Relaxed structures from a DFT study of Mn on Si's site in SiC (P63mc)

They can include metastable forms and reference structures, such as a clean host or a free molecule. Learned potentials proposed many of the starting structures, and made any amorphous part.

A periodic cell (C200MnSi199, charge +1, net moment 2 μB), relaxed in r2SCAN:
400
Lattice="15.3894 0 0 -7.6947 13.3276 0 0 0 20.1543" pbc="T T T"
Si 6.155 0 -0.001
Si 9.233 0 -0.002
Si 7.694 2.666 -0.002
Si 7.694 7.997 -0.002
Si -3.078 10.663 -0.002
Si -0.001 10.663 -0.001
Si 3.077 10.663 -0.002
C -0.001 -0.001 1.887
C 3.077 0 1.889
C 6.155 0 1.889
C 9.233 0 1.889
C 12.311 0 1.889
C -1.54 2.666 1.886
C 1.539 2.666 1.886
C 4.616 2.666 1.889
C 7.694 2.666 1.889
C 10.772 2.666 1.889
C -3.08 5.332 1.887
C -0.001 5.332 1.886
C 3.079 5.332 1.887
C 6.155 5.332 1.889
C 9.233 5.332 1.889
C -4.618 7.997 1.889
C -1.54 7.997 1.889
C 1.539 7.997 1.889
C 4.616 7.997 1.889
C 7.694 7.997 1.889
C -6.156 10.662 1.889
C -3.078 10.663 1.889
C -0.001 10.663 1.889
C 3.077 10.663 1.889
C 6.155 10.662 1.889
Si -0.001 1.774 2.507
Si 3.078 1.777 2.512
Si 6.156 1.777 2.517
Si 9.233 1.777 2.517
Si 12.31 1.777 2.512
Si -1.542 4.445 2.507
Si 1.541 4.445 2.507
Si 4.618 4.443 2.516
Si 7.694 4.443 2.518
Si 10.771 4.443 2.516
Si -3.08 7.109 2.516
Si -0.001 7.109 2.512
Si 3.078 7.109 2.516
Si 6.156 7.109 2.518
Si 9.233 7.109 2.518
Si -4.617 9.774 2.518
Si -1.539 9.775 2.518
Si 1.538 9.775 2.517
Si 4.616 9.774 2.517
Si 7.694 9.774 2.518
Si -6.156 12.438 2.516
Si -3.078 12.439 2.517
Si -0.001 12.44 2.518
Si 3.077 12.439 2.517
Si 6.155 12.438 2.516
C -0.001 1.775 4.408
C 3.077 1.778 4.416
C 6.154 1.777 4.415
C 9.234 1.777 4.415
C 12.311 1.778 4.416
C -1.542 4.444 4.408
C 1.541 4.444 4.408
C 4.616 4.443 4.415
C 7.694 4.443 4.415
C 10.772 4.443 4.415
C -3.079 7.108 4.415
C -0.001 7.108 4.416
C 3.078 7.108 4.415
C 6.155 7.109 4.415
C 9.233 7.109 4.415
C -4.617 9.774 4.415
C -1.539 9.773 4.416
C 1.538 9.773 4.415
C 4.616 9.774 4.415
C 7.694 9.774 4.415
C -6.157 12.439 4.415
C -3.079 12.44 4.415
C -0.001 12.44 4.416
C 3.078 12.44 4.415
C 6.156 12.439 4.415
Si 6.155 0 5.038
Si 9.233 0 5.038
Si -1.534 2.669 5.008
Si 1.533 2.669 5.008
Si 4.618 2.668 5.035
Si 7.694 2.667 5.036
Si 10.77 2.668 5.035
Si -0.001 5.325 5.008
Si 3.082 5.334 5.034
Si 6.157 5.333 5.037
Si 9.231 5.333 5.037
Si 12.306 5.334 5.034
Si -1.542 7.998 5.035
Si 1.541 7.998 5.035
Si 4.618 7.998 5.037
Si 7.694 7.997 5.037
Si 10.77 7.998 5.037
Si -3.079 10.662 5.036
Si -0.001 10.663 5.038
Si 3.078 10.662 5.036
Si 6.155 10.66 5.037
Si 9.233 10.66 5.037
Si -4.618 13.325 5.035
Si 4.617 13.325 5.035
Si 7.694 13.322 5.034
C 3.078 0.001 6.927
C 6.155 0.001 6.928
C 9.234 0.001 6.928
C 12.31 0.001 6.927
C 1.558 2.655 6.921
C 4.616 2.665 6.927
C 7.694 2.665 6.926
C 10.772 2.665 6.927
C 13.83 2.654 6.921
C 3.083 5.335 6.927
C 6.157 5.332 6.928
C 9.232 5.332 6.928
C 12.305 5.335 6.927
C -0.001 5.354 6.921
C -4.619 7.998 6.928
C -1.539 7.997 6.927
C 1.538 7.997 6.927
C 4.618 7.998 6.928
C 7.694 7.997 6.928
C -6.156 10.661 6.928
C -3.077 10.663 6.926
C -0.001 10.662 6.928
C 3.076 10.663 6.926
C 6.155 10.661 6.928
C 7.694 13.321 6.927
Mn -0.001 3.554 7.547
Si 1.531 0.864 7.572
Si 4.618 0.888 7.562
Si 7.694 0.888 7.56
Si 10.77 0.888 7.562
Si 13.857 0.864 7.572
Si 3.095 3.573 7.572
Si 6.159 3.558 7.561
Si 9.229 3.559 7.561
Si 12.293 3.573 7.572
Si -1.564 6.226 7.572
Si 1.563 6.226 7.572
Si 4.625 6.225 7.56
Si 7.694 6.222 7.56
Si 10.763 6.225 7.56
Si -3.084 8.887 7.561
Si -0.001 8.888 7.562
Si 3.083 8.887 7.561
Si 6.157 8.885 7.559
Si 9.232 8.885 7.559
Si -4.619 11.546 7.561
Si 4.618 11.546 7.561
Si 7.694 11.541 7.56
Si -1.539 11.551 7.56
Si 1.538 11.551 7.56
C 1.54 0.882 9.457
C 4.617 0.889 9.455
C 7.694 0.889 9.454
C 10.772 0.889 9.455
C 13.848 0.882 9.457
C -0.001 3.554 9.458
C 3.085 3.556 9.457
C 6.157 3.555 9.455
C 9.231 3.555 9.454
C 12.304 3.556 9.457
C -1.545 6.225 9.457
C 1.544 6.225 9.457
C 4.618 6.221 9.454
C 7.694 6.22 9.454
C 10.771 6.221 9.454
C -3.08 8.887 9.455
C -0.001 8.886 9.455
C 3.079 8.887 9.454
C 6.156 8.885 9.454
C 9.233 8.885 9.454
C -4.617 11.549 9.454
C 4.616 11.549 9.454
C 7.694 11.55 9.454
C -1.54 11.551 9.454
C 1.538 11.551 9.454
Si 6.157 -0.001 10.08
Si 9.231 -0.001 10.08
Si 1.561 2.653 10.074
Si 4.625 2.664 10.082
Si 7.694 2.665 10.08
Si 10.763 2.664 10.082
Si 13.827 2.653 10.074
Si 3.084 5.335 10.086
Si 6.157 5.332 10.081
Si 9.231 5.332 10.081
Si 12.305 5.335 10.086
Si -0.001 5.357 10.074
Si -4.619 7.998 10.08
Si -1.542 8.006 10.082
Si 1.541 8.006 10.082
Si 4.618 7.998 10.081
Si 7.694 7.997 10.08
Si -6.156 10.66 10.081
Si -3.078 10.663 10.08
Si -0.001 10.665 10.08
Si 3.076 10.663 10.08
Si 6.155 10.66 10.081
Si -4.611 13.322 10.082
Si 4.61 13.322 10.082
Si 7.694 13.321 10.086
C -0.001 -0.001 11.968
C 3.078 -0.001 11.967
C 6.155 0 11.967
C 9.233 0 11.967
C 12.31 -0.001 11.967
C -1.538 2.667 11.96
C 1.536 2.667 11.96
C 4.617 2.666 11.967
C 7.694 2.666 11.967
C 10.771 2.666 11.967
C -3.08 5.332 11.968
C -0.001 5.329 11.96
C 3.079 5.332 11.968
C 6.156 5.332 11.967
C 9.233 5.332 11.967
C -4.618 7.997 11.967
C -1.54 7.998 11.967
C 1.539 7.998 11.967
C 4.617 7.997 11.967
C 7.694 7.997 11.967
C -6.156 10.662 11.967
C -3.078 10.663 11.967
C -0.001 10.663 11.967
C 3.077 10.663 11.967
C 6.155 10.662 11.967
Si -0.001 1.775 12.596
Si 3.081 1.775 12.597
Si 6.157 1.776 12.6
Si 9.232 1.776 12.6
Si 12.307 1.775 12.597
Si -1.541 4.444 12.596
Si 1.54 4.444 12.596
Si 4.619 4.443 12.6
Si 7.694 4.443 12.599
Si 10.77 4.443 12.6
Si -3.08 7.111 12.6
Si -0.001 7.113 12.597
Si 3.079 7.111 12.6
Si 6.156 7.109 12.599
Si 9.232 7.109 12.599
Si -4.617 9.774 12.599
Si -1.539 9.776 12.6
Si 1.538 9.776 12.6
Si 4.616 9.774 12.599
Si 7.694 9.773 12.599
Si -6.155 12.437 12.6
Si -3.077 12.439 12.6
Si -0.001 12.44 12.599
Si 3.076 12.439 12.6
Si 6.154 12.437 12.6
C -0.001 1.778 14.489
C 3.076 1.778 14.49
C 6.155 1.777 14.493
C 9.233 1.777 14.493
C 12.312 1.778 14.49
C -1.539 4.443 14.489
C 1.538 4.443 14.489
C 4.617 4.443 14.493
C 7.694 4.443 14.493
C 10.772 4.443 14.493
C -3.079 7.109 14.493
C -0.001 7.108 14.49
C 3.078 7.109 14.493
C 6.155 7.109 14.493
C 9.233 7.109 14.493
C -4.617 9.774 14.493
C -1.539 9.774 14.493
C 1.538 9.774 14.493
C 4.616 9.774 14.493
C 7.694 9.774 14.493
C -6.156 12.439 14.493
C -3.078 12.44 14.493
C -0.001 12.44 14.493
C 3.077 12.44 14.493
C 6.155 12.439 14.493
Si -0.001 0 15.115
Si 3.077 0 15.116
Si 6.155 0 15.117
Si 9.233 0 15.117
Si 12.311 0 15.116
Si -1.539 2.666 15.114
Si 1.538 2.666 15.114
Si 4.617 2.666 15.116
Si 7.694 2.666 15.117
Si 10.771 2.666 15.116
Si -3.079 5.332 15.115
Si -0.001 5.331 15.114
Si 3.078 5.332 15.115
Si 6.156 5.332 15.117
Si 9.233 5.332 15.117
Si -4.618 7.997 15.117
Si -1.54 7.997 15.116
Si 1.539 7.997 15.116
Si 4.617 7.997 15.117
Si 7.694 7.997 15.117
Si -6.156 10.662 15.117
Si -3.079 10.662 15.117
Si -0.001 10.663 15.117
Si 3.077 10.662 15.117
Si 6.155 10.662 15.117
C -0.001 0.001 17.004
C 3.078 0.001 17.004
C 6.155 0 17.006
C 9.233 0 17.005
C 12.311 0.001 17.004
C -1.539 2.666 17.003
C 1.538 2.666 17.003
C 4.616 2.666 17.004
C 7.694 2.666 17.005
C 10.772 2.666 17.004
C -3.078 5.331 17.004
C -0.001 5.331 17.003
C 3.077 5.331 17.004
C 6.155 5.331 17.005
C 9.233 5.331 17.005
C -4.617 7.997 17.005
C -1.539 7.997 17.004
C 1.538 7.997 17.004
C 4.616 7.997 17.005
C 7.694 7.997 17.005
C -6.156 10.663 17.005
C -3.078 10.663 17.005
C -0.001 10.663 17.005
C 3.077 10.663 17.005
C 6.155 10.663 17.005
Si 1.539 0.889 17.633
Si 4.617 0.889 17.635
Si 7.694 0.889 17.635
Si 10.772 0.889 17.635
Si 13.85 0.889 17.633
Si -0.001 3.554 17.632
Si 3.078 3.554 17.633
Si 6.155 3.554 17.635
Si 9.233 3.554 17.635
Si 12.311 3.554 17.633
Si -1.54 6.22 17.633
Si 1.539 6.22 17.633
Si 4.617 6.22 17.634
Si 7.694 6.22 17.635
Si 10.772 6.22 17.634
Si -3.078 8.886 17.635
Si -0.001 8.886 17.635
Si 3.077 8.886 17.635
Si 6.155 8.885 17.635
Si 9.233 8.885 17.635
Si -4.617 11.551 17.635
Si -1.539 11.551 17.635
Si 1.538 11.551 17.635
Si 4.616 11.551 17.635
Si 7.694 11.551 17.634
C 1.538 0.889 19.529
C 4.616 0.889 19.531
C 7.694 0.889 19.531
C 10.772 0.889 19.531
C 13.85 0.889 19.529
C -0.001 3.554 19.528
C 3.078 3.555 19.529
C 6.155 3.554 19.531
C 9.233 3.554 19.531
C 12.311 3.555 19.529
C -1.54 6.22 19.529
C 1.539 6.22 19.529
C 4.617 6.22 19.53
C 7.694 6.22 19.531
C 10.772 6.22 19.53
C -3.078 8.886 19.531
C -0.001 8.886 19.531
C 3.077 8.886 19.531
C 6.155 8.886 19.531
C 9.233 8.886 19.531
C -4.617 11.551 19.531
C -1.539 11.551 19.531
C 1.538 11.551 19.531
C 4.616 11.551 19.531
C 7.694 11.551 19.53
Si -0.001 -0.001 20.149
Si -1.54 2.666 20.148
Si 1.539 2.666 20.148
Si -3.079 5.332 20.149
Si -0.001 5.332 20.148
Si 3.078 5.332 20.15
Si 3.078 0 20.151
Si 12.311 0 20.151
Si 4.617 2.666 20.151
Si 10.772 2.666 20.151
Si 6.155 5.332 20.152
Si 9.233 5.332 20.152
Si -4.618 7.997 20.152
Si -1.54 7.997 20.151
Si 1.538 7.997 20.151
Si 4.616 7.997 20.152
Si -6.156 10.662 20.152
Si 6.155 10.662 20.152

A periodic cell (C200MnSi199, net moment 3 μB), relaxed in r2SCAN:
400
Lattice="15.3894 0 0 -7.6947 13.3276 0 0 0 20.1543" pbc="T T T"
Si 6.155 0 -0.001
Si 9.233 0 -0.001
Si 7.694 2.666 -0.001
Si 6.156 5.332 -0.001
Si 9.233 5.332 -0.001
Si -4.618 7.997 -0.001
Si 4.617 7.997 -0.001
Si 7.694 7.997 -0.001
Si -6.157 10.662 -0.001
Si -3.079 10.662 -0.001
Si -0.001 10.663 -0.001
Si 3.078 10.662 -0.001
Si 6.155 10.662 -0.001
C 6.155 0 1.889
C 9.233 0 1.888
C 1.539 2.665 1.883
C 4.618 2.667 1.885
C 7.694 2.666 1.889
C 10.77 2.667 1.885
C 13.849 2.665 1.883
C -0.001 5.333 1.883
C 3.079 5.332 1.885
C 6.155 5.332 1.889
C 9.233 5.332 1.889
C 12.309 5.333 1.884
C -4.618 7.997 1.889
C -1.541 7.998 1.885
C 1.54 7.998 1.885
C 4.617 7.997 1.889
C 7.694 7.997 1.889
C -6.157 10.662 1.889
C -3.079 10.662 1.889
C -0.001 10.663 1.889
C 3.077 10.662 1.889
C 6.155 10.662 1.889
C -4.617 13.326 1.885
C 4.616 13.326 1.885
C 7.694 13.326 1.885
Si -0.001 1.775 2.51
Si 3.08 1.776 2.51
Si 6.155 1.777 2.518
Si 9.233 1.777 2.518
Si 12.308 1.776 2.51
Si -1.542 4.444 2.509
Si 1.54 4.444 2.51
Si 4.616 4.443 2.517
Si 7.694 4.443 2.519
Si 10.772 4.443 2.517
Si -3.079 7.109 2.517
Si -0.001 7.112 2.51
Si 3.077 7.109 2.517
Si 6.155 7.109 2.519
Si 9.233 7.109 2.519
Si -4.618 9.774 2.519
Si -1.54 9.774 2.518
Si 1.538 9.774 2.518
Si 4.616 9.774 2.519
Si 7.694 9.774 2.519
Si -6.156 12.439 2.517
Si -3.079 12.439 2.518
Si -0.001 12.44 2.519
Si 3.077 12.439 2.518
Si 6.155 12.439 2.517
C -0.001 1.774 4.402
C 3.082 1.775 4.401
C 6.155 1.778 4.415
C 9.233 1.777 4.414
C 12.305 1.774 4.399
C -1.543 4.444 4.402
C 1.541 4.444 4.402
C 4.616 4.443 4.414
C 7.694 4.443 4.415
C 10.772 4.443 4.414
C -3.079 7.108 4.414
C -0.001 7.114 4.4
C 3.077 7.108 4.414
C 6.155 7.108 4.415
C 9.233 7.108 4.415
C -4.618 9.774 4.415
C -1.54 9.774 4.414
C 1.538 9.774 4.414
C 4.616 9.774 4.415
C 7.694 9.774 4.415
C -6.157 12.44 4.414
C -3.079 12.439 4.415
C -0.001 12.44 4.415
C 3.077 12.439 4.414
C 6.155 12.44 4.414
Si -0.001 0.001 5.035
Si 3.077 0.002 5.034
Si 6.155 0.001 5.038
Si 9.233 0.001 5.038
Si 12.311 0.002 5.033
Si -1.539 2.667 5.013
Si 1.536 2.667 5.015
Si 4.614 2.665 5.034
Si 7.694 2.666 5.037
Si 10.774 2.665 5.033
Si -3.078 5.331 5.035
Si -0.001 5.329 5.015
Si 3.076 5.331 5.035
Si 6.155 5.331 5.038
Si 9.233 5.331 5.038
Si -4.617 7.997 5.038
Si -1.538 7.996 5.034
Si 1.537 7.995 5.034
Si 4.616 7.997 5.038
Si 7.694 7.997 5.038
Si -6.156 10.663 5.038
Si -3.079 10.662 5.037
Si -0.001 10.662 5.038
Si 3.077 10.662 5.037
Si 6.155 10.663 5.038
C 3.079 0 6.926
C 6.155 0.001 6.928
C 9.233 0.001 6.927
C 12.309 0 6.926
C 1.579 2.642 6.883
C 13.809 2.642 6.88
C 4.617 2.665 6.926
C 7.694 2.665 6.927
C 10.771 2.665 6.926
C 3.08 5.333 6.928
C 6.156 5.332 6.928
C 9.232 5.332 6.928
C 12.308 5.333 6.927
C -0.001 5.378 6.882
C -4.618 7.997 6.928
C -1.539 7.999 6.926
C 1.538 7.998 6.926
C 4.617 7.997 6.928
C 7.694 7.997 6.928
C -6.157 10.662 6.928
C -3.078 10.663 6.927
C -0.001 10.662 6.927
C 3.077 10.663 6.927
C 6.155 10.662 6.928
C 7.694 13.325 6.927
Si 1.533 0.883 7.567
Si 4.616 0.889 7.56
Si 7.694 0.888 7.559
Si 10.772 0.889 7.56
Si 13.855 0.883 7.566
Mn -0.002 3.554 7.569
Si 3.079 3.562 7.567
Si 6.156 3.557 7.56
Si 9.232 3.557 7.56
Si 12.309 3.562 7.565
Si -1.548 6.218 7.566
Si 1.546 6.218 7.567
Si 4.618 6.221 7.559
Si 7.694 6.22 7.559
Si 10.77 6.221 7.559
Si -3.081 8.885 7.56
Si -0.001 8.885 7.56
Si 3.08 8.885 7.56
Si 6.156 8.885 7.559
Si 9.233 8.885 7.559
Si -4.619 11.549 7.56
Si 4.618 11.549 7.56
Si 7.694 11.548 7.559
Si -1.539 11.551 7.559
Si 1.538 11.551 7.559
C 1.539 0.89 9.459
C 4.616 0.889 9.455
C 7.694 0.889 9.454
C 10.772 0.889 9.455
C 13.85 0.891 9.458
C 3.077 3.554 9.459
C 6.155 3.554 9.455
C 9.234 3.554 9.455
C 12.313 3.554 9.458
C -1.538 6.219 9.459
C 1.538 6.22 9.459
C 4.616 6.22 9.455
C 7.694 6.22 9.454
C 10.773 6.22 9.455
C -3.078 8.885 9.455
C 0 8.885 9.455
C 3.077 8.886 9.455
C 6.155 8.886 9.454
C 9.233 8.886 9.454
C -4.617 11.551 9.455
C -1.539 11.551 9.454
C 1.538 11.551 9.454
C 4.616 11.551 9.455
C 7.694 11.552 9.455
C 0.002 3.555 9.557
Si 0 0.002 10.081
Si 3.077 0.001 10.08
Si 6.155 0 10.078
Si 9.233 0.001 10.078
Si 12.312 0.001 10.079
Si -1.534 2.669 10.095
Si 1.535 2.668 10.096
Si 4.616 2.666 10.08
Si 7.694 2.666 10.078
Si 10.773 2.666 10.079
Si -3.077 5.331 10.081
Si 0 5.327 10.096
Si 3.076 5.331 10.082
Si 6.155 5.332 10.078
Si 9.234 5.332 10.078
Si -4.617 7.997 10.078
Si -1.539 7.996 10.08
Si 1.538 7.997 10.08
Si 4.616 7.997 10.078
Si 7.694 7.997 10.078
Si -6.156 10.663 10.078
Si -3.078 10.663 10.078
Si 0 10.663 10.078
Si 3.077 10.663 10.078
Si 6.155 10.663 10.078
C 0 0.001 11.97
C 3.079 0 11.969
C 6.156 0 11.967
C 9.233 0 11.967
C 12.31 0 11.969
C 1.548 2.661 11.986
C 4.618 2.665 11.969
C 7.694 2.666 11.967
C 10.771 2.665 11.969
C 13.841 2.661 11.985
C -3.078 5.331 11.97
C 0 5.342 11.986
C 3.077 5.332 11.97
C 6.155 5.331 11.967
C 9.233 5.331 11.967
C -4.617 7.997 11.967
C -1.539 7.998 11.969
C 1.539 7.998 11.969
C 4.616 7.997 11.967
C 7.694 7.997 11.967
C -6.156 10.663 11.967
C -3.078 10.663 11.967
C 0 10.663 11.967
C 3.077 10.663 11.967
C 6.155 10.663 11.967
Si 0 1.778 12.603
Si 3.081 1.775 12.606
Si 6.156 1.777 12.598
Si 9.233 1.778 12.598
Si 12.308 1.776 12.605
Si -1.539 4.443 12.603
Si 1.538 4.443 12.604
Si 4.616 4.443 12.599
Si 7.694 4.443 12.597
Si 10.772 4.443 12.598
Si -3.078 7.109 12.598
Si 0 7.113 12.606
Si 3.077 7.109 12.599
Si 6.155 7.109 12.597
Si 9.233 7.109 12.597
Si -4.617 9.774 12.597
Si -1.54 9.775 12.598
Si 1.539 9.775 12.598
Si 4.616 9.774 12.597
Si 7.694 9.774 12.597
Si -6.156 12.44 12.599
Si -3.078 12.439 12.598
Si 0 12.44 12.597
Si 3.077 12.439 12.598
Si 6.155 12.44 12.598
C 0 1.777 14.498
C 3.081 1.775 14.5
C 6.156 1.777 14.493
C 9.233 1.777 14.493
C 12.308 1.776 14.499
C -1.54 4.443 14.498
C 1.539 4.443 14.498
C 4.617 4.443 14.494
C 7.694 4.443 14.493
C 10.772 4.443 14.494
C -3.078 7.109 14.494
C 0 7.113 14.5
C 3.077 7.109 14.494
C 6.155 7.109 14.493
C 9.233 7.109 14.493
C -4.617 9.774 14.493
C -1.54 9.775 14.493
C 1.539 9.775 14.493
C 4.616 9.774 14.493
C 7.694 9.774 14.493
C -6.156 12.44 14.494
C -3.078 12.439 14.493
C 0 12.44 14.493
C 3.077 12.439 14.493
C 6.155 12.44 14.494
Si 0 0 15.117
Si 3.079 -0.001 15.118
Si 6.156 0 15.116
Si 9.233 0 15.116
Si 12.31 -0.001 15.118
Si 1.54 2.665 15.118
Si 4.618 2.666 15.118
Si 7.694 2.666 15.116
Si 10.771 2.666 15.118
Si 13.849 2.665 15.118
Si -3.079 5.332 15.117
Si 0 5.333 15.118
Si 3.078 5.332 15.117
Si 6.155 5.331 15.116
Si 9.233 5.331 15.116
Si -4.617 7.997 15.116
Si -1.54 7.999 15.118
Si 1.539 7.999 15.118
Si 4.616 7.997 15.116
Si 7.694 7.997 15.115
Si -6.156 10.663 15.116
Si -3.078 10.663 15.116
Si 0 10.663 15.116
Si 3.077 10.663 15.116
Si 6.155 10.663 15.116
C -0.001 -0.001 17.006
C 3.078 -0.001 17.006
C 6.155 0 17.005
C 9.233 0 17.005
C 12.311 -0.001 17.006
C -1.54 2.666 17.006
C 1.539 2.666 17.006
C 4.617 2.666 17.006
C 7.694 2.666 17.005
C 10.771 2.666 17.006
C -3.079 5.332 17.006
C -0.001 5.332 17.006
C 3.078 5.332 17.006
C 6.156 5.332 17.005
C 9.233 5.332 17.005
C -4.618 7.997 17.005
C -1.54 7.998 17.006
C 1.539 7.998 17.006
C 4.617 7.997 17.005
C 7.694 7.997 17.005
C -6.156 10.662 17.005
C -3.078 10.663 17.005
C -0.001 10.663 17.005
C 3.077 10.663 17.005
C 6.155 10.662 17.005
Si 1.539 0.888 17.635
Si 4.617 0.889 17.635
Si 7.694 0.889 17.635
Si 10.772 0.889 17.635
Si 13.85 0.888 17.635
Si -0.001 3.554 17.634
Si 3.078 3.555 17.635
Si 6.156 3.555 17.635
Si 9.232 3.555 17.635
Si 12.31 3.555 17.635
Si -1.54 6.22 17.635
Si 1.539 6.22 17.635
Si 4.617 6.22 17.635
Si 7.694 6.22 17.635
Si 10.771 6.22 17.635
Si -3.079 8.886 17.635
Si -0.001 8.886 17.635
Si 3.078 8.886 17.635
Si 6.155 8.885 17.635
Si 9.233 8.885 17.635
Si -4.617 11.55 17.635
Si -1.54 11.551 17.635
Si 1.538 11.551 17.635
Si 4.616 11.55 17.635
Si 7.694 11.55 17.635
C 1.538 0.888 19.529
C 4.616 0.889 19.53
C 7.694 0.889 19.531
C 10.772 0.889 19.53
C 13.85 0.888 19.529
C -0.001 3.554 19.528
C 3.078 3.555 19.529
C 6.156 3.555 19.53
C 9.232 3.555 19.53
C 12.31 3.555 19.529
C -1.54 6.221 19.529
C 1.539 6.22 19.529
C 4.617 6.221 19.53
C 7.694 6.22 19.531
C 10.771 6.221 19.53
C -3.08 8.886 19.53
C -0.001 8.886 19.53
C 3.078 8.886 19.53
C 6.155 8.885 19.531
C 9.233 8.885 19.531
C -4.618 11.55 19.53
C 4.616 11.55 19.53
C 7.694 11.55 19.53
C -1.54 11.551 19.531
C 1.538 11.551 19.531
Si -1.54 2.666 20.149
Si 1.539 2.666 20.149
Si -0.001 5.332 20.149
Si -0.001 -0.001 20.151
Si 3.077 -0.001 20.151
Si 12.311 -0.001 20.151
Si 4.617 2.667 20.151
Si 10.771 2.667 20.151
Si -3.08 5.332 20.151
Si 3.078 5.332 20.151
Si -1.541 7.998 20.151
Si 1.539 7.998 20.151
